Relaxed structures: amorphous As30Ge20Se50

A learned potential made each cell by melting and quenching, and DFT then relaxed it at 0 K.

A cell of the glass, with its volume free (As30Ge20Se50), relaxed in r2SCAN+rVV10:
100
Lattice="14.2582 0 0 0 14.2582 0 0 0 14.2582" pbc="T T T"
Ge 0.001 12.705 0.006
Se 1.947 8.985 0.099
Se 5.531 3.771 0.284
As 13.966 2.134 0.45
As 6.788 12.307 0.731
Se 2.782 5.411 0.758
Ge 0.946 6.931 0.781
Se 12.121 12.883 1.044
Se 5.759 0.236 1.251
Se 9.049 5.16 1.52
Se 1.92 12.423 1.471
Se 1.735 2.313 1.684
Se 12.489 4.765 1.908
Ge 12.707 0.655 2.08
Ge 6.844 4.553 2.135
Se 8.644 12.224 2.312
Se 10.627 1.559 2.644
Ge 1.82 0.195 2.712
As 13.63 6.734 2.71
Ge 3.608 6.064 2.883
Se 5.898 6.583 2.855
Se 13.561 10.197 3.054
Se 4.991 11.357 3.199
As 11.213 10.01 3.59
Se 2.555 8.017 3.77
Se 6.914 2.924 3.899
Ge 7.247 11.275 3.996
Se 14.051 0.078 4.069
Se 3.617 0.566 4.18
Se 2.763 4.466 4.443
Se 7.784 9.006 4.438
As 10.673 3.211 4.475
Ge 1.098 6.215 4.455
Ge 0.049 11.77 4.638
As 10.965 12.209 4.796
Se 12.946 3.702 5.033
As 4.344 12.742 5.077
As 11.439 8.456 5.491
As 2.314 11.204 5.506
Ge 7.534 4.074 5.891
As 9.952 1.317 5.999
Se 9.433 5.532 6.044
Se 7.343 12.531 5.998
Ge 9.299 9.365 6.248
Ge 0.732 9.005 6.531
As 12.725 11.999 6.473
Se 0.33 6.571 6.639
As 9.502 11.773 6.732
Se 5.992 5.603 6.866
Se 8.044 2.198 7.27
Ge 13.148 3.121 7.346
As 12.622 9.693 7.268
As 1.609 12.719 7.365
As 11.734 1.147 7.717
Se 4.273 9.708 7.686
Se 1.117 2.38 7.788
Ge 8.047 6.314 7.882
As 2.63 4.255 8.112
As 3.775 13.453 8.285
Se 8.434 8.584 8.352
Se 4.512 2.843 8.576
As 2.117 9.069 8.674
As 11.601 6.613 8.931
Se 1.011 11.173 9.131
Se 12.966 4.634 9.254
Ge 4.571 11.398 9.367
As 10.667 2.222 9.652
Se 6.892 12.11 9.688
Se 8.144 5.11 9.943
Se 2.521 14.131 10.236
Se 4.397 6.139 10.295
Se 13.063 7.925 10.32
Se 9.755 0.084 10.389
Se 10.867 11.214 10.417
As 2.23 5.154 10.472
Ge 3.785 1.823 10.576
Se 12.693 1.827 10.934
Ge 10.144 6.065 10.874
As 12.822 12.54 10.863
Se 6.136 1.379 11.489
Ge 11.439 9.222 11.536
As 3.704 10.547 11.571
Ge 6.429 13.157 11.731
Se 5.684 9.24 11.847
Se 2.579 3.277 11.974
Se 9.435 8.073 11.969
As 11.542 0.041 12.076
As 2.201 8.053 12.153
As 4.447 7.223 12.489
As 14.127 11.01 12.491
As 11.012 4.483 12.63
Se 4.481 12.528 12.865
Se 0.377 0.457 13.065
Se 14.06 6.057 13.139
Se 8.296 12.925 13.188
As 8.675 4.462 13.495
Se 12.41 9.78 13.615
Se 8.937 2.064 13.689
Ge 6.623 1.735 13.948
As 11.919 6.185 14.217

A cell of the glass, with its volume free (As30Ge20Se50), relaxed in r2SCAN+rVV10:
100
Lattice="14.2684 0 0 0 14.2684 0 0 0 14.2684" pbc="T T T"
Se 2.363 5.202 0.235
As 7.733 3.671 0.353
Se 12.715 13.646 0.435
Se 13.02 4.937 0.638
Se 9.148 11.286 0.621
Se 2.43 13.592 0.586
Se 6.823 0.193 0.803
Ge 8.666 5.916 0.846
Ge 4.506 7.006 1.249
As 12.018 2.806 1.377
Se 0.442 10.781 1.523
Se 7.108 7.631 1.701
As 4.697 4.497 1.872
Ge 0.872 4.628 1.888
As 12.223 6.945 1.903
Ge 8.099 12.882 2.025
Se 0.835 2.325 2.501
As 2.298 12.083 2.489
Se 7.028 3.829 2.622
As 10.172 6.021 2.79
Se 10.571 3.658 3.047
Se 9.541 0.116 3.174
Se 6.581 11.449 3.197
Se 4.142 8.184 3.585
Se 11.774 9.391 3.611
As 11.541 13.137 3.715
As 1.053 6.083 3.869
As 0.637 13.474 3.898
Ge 6.307 7.47 3.984
Se 5.915 0.884 4.355
Ge 10.104 11.104 4.502
As 13.032 5.677 4.758
Ge 0.962 2.705 4.851
Ge 5.964 12.877 4.988
Se 2.468 4.569 5.061
Se 0.373 11.461 5.188
Se 6.289 5.489 5.311
Se 7.903 8.717 5.304
Se 3.741 12.233 5.519
Se 1.83 0.585 5.566
As 11.371 8.425 5.736
Se 11.899 14.156 5.89
As 13.133 3.439 5.951
Se 8.737 1.969 6.368
Se 13.486 7.468 6.415
As 6.314 1.936 6.474
Se 10.063 5.504 6.471
Ge 7.994 6.663 6.46
As 4.528 10.192 6.513
Ge 12.989 12.241 6.705
Se 11.123 10.657 6.89
Se 7.326 12.568 6.904
As 2.358 9.125 7.132
Se 3.617 7.12 7.72
Ge 9.114 3.777 7.858
As 0.064 4.382 7.884
As 6.495 0.15 8.195
Se 0.096 12.499 8.601
As 7.224 6.944 8.737
As 4.496 11.367 8.714
As 4.05 14.166 8.727
Se 0.165 2.201 8.948
As 12.133 5.175 8.976
Se 11.026 3.049 9.074
As 7.131 4.524 9.24
Se 4.393 2.376 9.397
As 2.52 10.059 9.478
Ge 4.284 8.353 9.65
As 6.26 9.869 9.605
Se 9.297 7.711 9.687
Se 14.107 8.25 10.043
Ge 13.06 12.342 10.604
As 11.346 10.469 10.683
Se 11.903 0.159 10.824
Se 2.089 4.867 10.847
Ge 0.383 3.23 11.031
Se 4.248 13.534 11.078
Se 9.273 11.534 11.163
Se 4.601 6.702 11.334
Ge 5.176 1.444 11.42
Se 8.231 4.597 11.361
Se 12.801 4.888 11.375
Ge 0.473 6.483 11.502
Se 7.563 1.203 11.621
Ge 8.371 6.973 11.764
As 0.882 11.791 11.823
Se 5.916 10.123 11.986
Ge 14.206 9.503 12.149
As 6.182 7.854 12.706
Ge 12.575 0.947 12.941
Se 0.539 1.85 12.938
Se 11.974 9.827 12.898
As 7.185 13.466 12.896
As 9.622 12.915 13.117
Se 4.331 2.233 13.468
Se 10.806 2.423 13.542
Se 9.964 7.178 13.495
Se 0.96 7.755 13.461
As 5.471 4.371 13.806
Ge 0.451 12.482 14.14

A cell of the glass, with its volume free (As30Ge20Se50), relaxed in r2SCAN+rVV10:
100
Lattice="14.2152 0 0 0 14.2152 0 0 0 14.2152" pbc="T T T"
Se 0.573 13.167 0.033
As 14.143 3.518 0.065
As 8.073 12.971 0.144
Ge 9.747 1.806 0.153
As 5.744 1.601 0.335
Se 10.545 3.998 0.256
As 4.543 4.785 0.747
Ge 13.177 11.579 0.711
As 6.734 3.704 1.247
Se 0.222 9.598 1.284
Se 11.145 7.905 1.519
Se 4.032 8.583 1.631
As 1.656 13.278 2.165
Se 9.791 1.333 2.486
As 1.197 1.479 2.507
Ge 4.836 6.488 2.464
Se 12.03 12.509 2.517
As 8.339 13.68 2.544
Ge 6.18 0.79 2.618
Se 7.176 6.488 2.918
Ge 13.04 8.282 2.87
As 12.457 4.775 3.1
Se 0.076 6.297 3.26
Se 6.489 2.973 3.541
Se 6.532 10.266 3.525
As 14.036 12.661 3.85
As 4.402 13.948 4.033
As 8.813 10.89 4.117
As 13.687 0.901 4.208
As 3.003 1.838 4.212
Se 3.517 6.046 4.409
Ge 7.167 8.175 4.541
Se 12.395 9.547 4.791
Se 1.816 9.803 4.899
Se 11.335 5.008 5.138
Se 9.374 8.691 5.051
Se 0.716 3.568 5.778
As 5.347 5.302 5.817
As 1.23 1.212 5.93
As 7.87 0.261 6.051
Se 5.437 0.471 6.116
Ge 0.024 9.068 6.181
As 4.561 11.297 6.193
As 3.648 8.965 6.343
Ge 8.16 12.008 6.252
Ge 12.654 3.628 6.61
Se 6.285 7.41 6.605
Se 11.554 1.461 6.799
Se 0.385 6.811 6.816
Se 10.269 11.831 7.355
Se 2.878 12.53 7.456
Se 6.514 10.905 7.604
Se 7.686 4.292 7.81
Se 10.999 7.717 7.92
Se 3.106 3.068 8.031
As 4.005 5.329 7.954
Se 13.741 10.339 8.119
Se 7.972 0.575 8.439
Ge 13.032 6.646 8.568
As 13.571 13.53 8.556
Se 3.045 8.887 8.668
Ge 1.784 10.862 8.763
Se 13.025 4.309 8.933
As 9.757 4.47 8.985
Ge 9.911 13.513 9.004
As 11.784 0.915 9.142
As 5.106 2.211 9.081
As 5.938 4.542 9.433
Se 0.954 0.742 9.749
Ge 9.667 6.93 9.774
Se 7.45 7.932 9.993
Se 5.043 12.736 10.211
Se 13.659 7.629 10.653
Se 9.495 3.076 10.888
Se 9.273 12.182 10.914
As 14.034 13.196 10.952
Se 1.459 11.428 11.077
Se 2.652 5.461 11.207
Ge 2.166 2.984 11.323
Se 4.591 2.04 11.477
As 3.513 13.877 11.652
Ge 0.413 5.769 11.779
Se 10.469 8.158 11.764
Se 13.418 3.613 11.901
Se 4.323 9.549 11.987
Ge 10.89 4.705 12.143
As 5.817 11.482 12.147
Ge 8.192 7.901 12.285
As 5.435 5.991 12.987
Ge 10.214 12.86 13.016
Se 11.446 0.647 13.086
Se 11.785 11.022 13.095
As 7.713 0.905 13.258
Se 7.839 5.768 13.27
Se 4.516 12.925 13.652
Se 2.047 2.582 13.795
Ge 5.262 8.351 13.817
Ge 12.718 8.165 13.884
Se 7.449 9.329 14.029
Se 0.332 6.1 14.146

A cell of the glass, with its volume free (As30Ge20Se50), relaxed in r2SCAN+rVV10:
100
Lattice="14.1775 0 0 0 14.1775 0 0 0 14.1775" pbc="T T T"
As 2.411 7.03 0.37
Se 4.485 4.043 0.486
As 4.549 9.973 0.454
Se 10.698 10.569 0.476
Se 13.214 2.274 0.683
Ge 4.799 6.42 0.704
As 12.811 9.34 0.692
As 9.823 2.139 0.935
Ge 8.974 9.056 1.099
Se 4.255 12.226 1.144
Se 13.872 12.91 1.099
Se 7.422 1.743 1.188
As 2.272 9.374 1.214
Se 13.366 5.53 1.542
Se 10.268 14.158 1.838
Se 10.122 7.19 1.967
Ge 12.627 0.465 2.092
Ge 5.665 9.21 2.53
Se 7.74 10.373 2.644
Se 10.321 3.733 2.725
Se 5.928 6.855 2.759
As 0.355 6.895 3.144
Se 4.605 1.136 3.227
Ge 4.106 12.037 3.539
As 1.941 5.118 3.894
Ge 11.226 8.22 3.854
As 12.54 10.417 3.914
As 2.39 0.974 4.248
Se 1.981 12.763 4.338
As 5.833 13.556 4.29
Se 13.03 0.791 4.407
As 12.97 3.244 4.363
Se 4.346 9.845 4.385
As 12.683 6.462 4.684
Ge 9.565 3.176 4.89
Se 8.712 0.997 5.176
Se 9.4 8.302 5.334
As 0.3 9.627 5.256
Se 7.915 4.846 5.361
Se 3.295 6.461 5.383
Se 0.832 3.815 5.635
Se 11.366 11.603 5.746
As 5.958 3.501 5.86
Se 11.495 3.478 6.27
As 3.462 1.377 6.456
As 4.687 13.428 6.503
As 13.121 7.993 6.569
Ge 10.132 9.898 6.94
As 13.92 11.542 6.874
Ge 7.365 1.793 6.983
Se 6.059 7.008 7.497
Se 8.06 10.916 7.506
Ge 2.324 6.458 7.588
As 14.086 6.073 7.846
As 14.175 1.697 8.002
Ge 5.556 4.728 7.965
Se 6.374 14.137 8.055
As 2.018 0.247 8.169
Se 12.507 0.139 8.483
As 9.061 7.293 8.527
Se 8.898 2.712 8.578
Se 2.891 8.488 8.749
Se 3.316 4.63 8.813
Se 13.844 10.322 8.751
As 11.151 8.796 8.954
Ge 8.087 9.431 9.376
Ge 5.011 7.761 9.508
Ge 7.415 4.249 9.632
Se 3.112 1.537 9.903
Se 11.854 3.497 10.048
Se 13.922 7.098 10.001
Se 10.025 12.367 10.272
Ge 13.919 2.259 10.4
Se 5.929 9.714 10.388
Se 8.859 5.966 10.554
As 9.967 10.029 10.805
Se 0.972 12.778 10.86
As 7.444 0.73 11.093
Ge 13.049 5.192 11.151
Se 5.133 6.041 11.236
As 13.27 0.012 11.357
Se 6.29 2.847 11.479
Se 4.722 12.592 11.586
Ge 2.852 14.064 11.606
Se 0.713 3.918 11.934
Se 9.581 1.211 12.083
Se 2.493 7.883 12.294
As 10.062 13.086 12.597
Se 11.557 6.195 12.742
Se 13.577 10.221 12.786
As 1.828 10.1 13.015
As 6.182 13.927 13.042
Ge 6.484 6.798 13.141
Se 7.728 8.81 13.2
Se 7.904 12.33 13.512
Ge 0.122 0.479 13.625
Se 2.498 1.001 13.657
Se 8.187 5.209 13.814
As 13.398 7.109 13.907
Ge 6.663 3.469 13.965

A cell of the glass, with its volume free (As30Ge20Se50), relaxed in r2SCAN+rVV10:
100
Lattice="14.4297 0 0 0 14.4297 0 0 0 14.4297" pbc="T T T"
Se 4.554 11.833 0.044
As 13.612 7.847 0.237
Se 0.177 0.451 0.339
As 7.569 9.232 0.26
As 2.177 11.769 0.298
Se 9.882 8.309 0.365
As 0.88 4.663 0.757
Se 10.505 13.959 0.903
Se 12.943 4.868 0.999
Ge 8.638 12.512 1.129
Se 3.88 6.442 1.539
Ge 6.122 5.661 1.598
As 0.796 2.31 1.74
Se 1.905 9.826 1.683
Se 9.839 4.51 1.787
As 1.786 13.753 1.797
Se 6.975 14.073 1.896
Se 12.957 11.245 2.096
Ge 9.473 6.823 2.208
Ge 5.483 12.296 2.205
As 12.988 3.048 2.623
Se 6.283 3.524 2.64
Ge 11.524 12.988 2.84
As 8.975 10.754 2.862
Se 7.285 7.193 3.03
As 2.784 5.084 3.195
Ge 0.107 12.607 3.252
Se 6.672 10.67 3.473
Se 0.183 7.661 3.698
Se 11.003 7.682 3.825
Ge 2.651 10.503 3.844
Se 3.802 12.604 3.845
Se 13.063 14.312 4.077
Ge 4.741 4.141 4.325
Se 9.891 12.34 4.429
As 14.375 3.859 4.546
Ge 2.244 6.982 4.688
Se 3.909 8.716 4.782
Se 0.9 11.39 5.171
As 13.716 6.141 5.355
Se 4.118 2.215 5.563
Se 9.591 7.532 5.739
Se 5.519 5.396 6.213
Se 13.196 2.785 6.355
Se 6.562 13.357 6.615
As 11.138 3.975 6.679
Se 1.302 6.184 6.727
Se 12.95 9.174 6.89
As 6.71 9.894 6.923
Se 9.823 0.504 7.003
As 4.725 3.538 7.493
Ge 11.174 7.676 7.523
As 9.083 10.421 7.718
Se 2.683 9.89 7.838
Se 7.067 2.615 7.933
Se 13.507 12.604 7.987
As 7.828 0.11 8.261
As 10.293 2.411 8.45
Se 11.815 5.548 8.428
Se 6.242 8.05 8.38
As 5.989 11.782 8.413
As 13.147 10.427 8.947
Se 9.628 8.531 9.113
Ge 4.189 8.777 9.302
Se 1.584 0.767 9.437
Se 12.428 1.962 9.447
Se 8.151 11.755 9.535
Ge 1.108 10.022 9.642
Se 0.632 4.147 9.678
Se 2.946 6.787 9.863
Ge 0.14 13.405 9.96
Se 6.313 5.281 10.155
Ge 6.685 2.944 10.326
As 13.823 7.279 10.373
Se 5.074 1.345 10.849
Se 1.7 11.921 10.914
As 0.833 2.241 11.143
Se 9.446 0.16 11.216
Se 4.615 10.067 11.269
Ge 11.709 0.884 11.428
As 1.435 8.226 11.365
As 13.775 5.058 11.502
Ge 8.647 2.339 11.698
As 12.283 8.763 11.717
Ge 4.406 5.762 11.753
Se 13.078 13.432 11.828
Ge 2.922 3.515 11.94
As 10.434 4.043 12.079
As 7.141 7.847 12.682
As 4.727 8.214 12.789
As 1.353 5.309 12.905
Se 11.822 2.453 13.24
Se 13.968 9.75 13.162
As 11.959 6.926 13.325
Ge 5.274 1.092 13.414
Se 8.149 11.305 13.537
As 6.724 5.581 13.639
Se 7.808 2.18 13.96
Ge 8.865 4.413 14.022
Se 3.731 2.784 14.149

A cell of the glass, with its volume free (As30Ge20Se50), relaxed in r2SCAN+rVV10:
100
Lattice="14.2897 0 0 0 14.2897 0 0 0 14.2897" pbc="T T T"
Ge 1.553 4.951 0.31
Se 6.874 5.542 0.351
As 0.37 12.698 0.44
Se 7.032 1.686 0.576
Se 1.8 7.216 1
Ge 10.875 1.567 1.177
Se 10.197 3.846 1.214
Se 12.572 11.858 1.358
Se 13.178 1.598 1.751
As 3.72 13.02 1.922
Se 11.181 8.097 2.342
Se 1.454 3.895 2.418
Se 1.429 12.853 2.625
Ge 2.647 5.901 2.843
Se 3.644 9.519 2.792
Se 9.826 0.331 2.891
As 4.179 0.955 2.948
Ge 7.742 1.546 2.863
Se 6.701 11.325 2.863
Se 4.894 5.246 3.062
Se 7.576 7.822 3.132
Se 14.075 9.654 3.358
As 9.628 6.709 3.596
As 13.138 7.454 3.646
As 4.493 11.547 3.801
Se 7.668 3.533 4.139
As 6.183 0.201 4.21
Ge 1.869 9.088 4.327
Ge 7.602 9.816 4.478
Se 0.691 1.977 4.927
Se 1.776 6.761 4.887
As 5.089 6.786 4.912
Ge 2.878 0.991 5.042
Se 9.787 10.353 5.151
Ge 10.159 8.049 5.591
As 6.416 2.102 5.837
Se 12.415 7.609 6.019
As 0.875 11.998 6.019
Se 4.112 2.77 6.067
Se 9.322 0.561 6.246
Se 12.032 3.281 6.315
Se 6.168 9.844 6.41
Se 2.232 10.073 6.456
As 5.706 5.538 6.728
As 2.468 13.684 6.923
Ge 0.47 0.84 7.01
As 12.636 13.766 7.125
Se 8.924 7.125 7.424
Se 5.938 13.555 7.38
As 4.033 7.114 7.643
Ge 10.56 2.018 7.677
As 0.528 6.131 7.772
Ge 8.125 13.716 7.969
Ge 13.504 4.052 8.097
Se 13.848 11.914 8.073
Ge 7.458 8.837 8.172
As 2.705 5.051 8.291
Se 9.148 3.753 8.47
Se 9.581 11.979 8.635
Se 0.678 2.298 8.872
Se 11.751 0.571 9.125
Se 4.727 11.144 9.178
As 5.498 7.705 9.515
As 5.393 0.589 9.814
Se 12.316 4.887 9.956
As 8.36 10.391 9.981
Se 10.385 9.082 10.103
As 7.61 3.091 10.217
As 14.192 6.464 10.173
Se 1.926 8.716 10.239
Se 7.815 0.598 10.271
As 1.814 4.92 10.632
Ge 4.069 9.395 10.642
As 5.372 5.625 10.811
Ge 4.569 12.82 10.817
Se 2.32 13.601 10.812
As 9.154 6.059 11.401
As 2.667 1.591 11.717
Se 12.946 12.448 11.798
As 0.139 10.509 11.9
As 9.309 3.642 11.961
As 3.295 6.303 12.048
Se 5.014 1.464 12.221
Se 12.369 1.56 12.203
Ge 6.988 6.481 12.465
Ge 10.834 9.105 12.451
Se 7.038 8.864 12.683
Se 5.452 12.046 12.897
Se 13.099 8.786 12.966
As 4.776 9.737 13.007
As 10.527 0.51 13.28
Se 13.898 4.518 13.354
Se 10.261 6.944 13.361
Se 3.59 4.381 13.55
Se 9.673 10.942 13.465
Ge 11.482 12.503 13.648
Ge 13.939 2.186 13.882
Se 1.558 10.76 13.868
Se 1.864 1.262 13.991
Ge 8.208 3.641 14.18
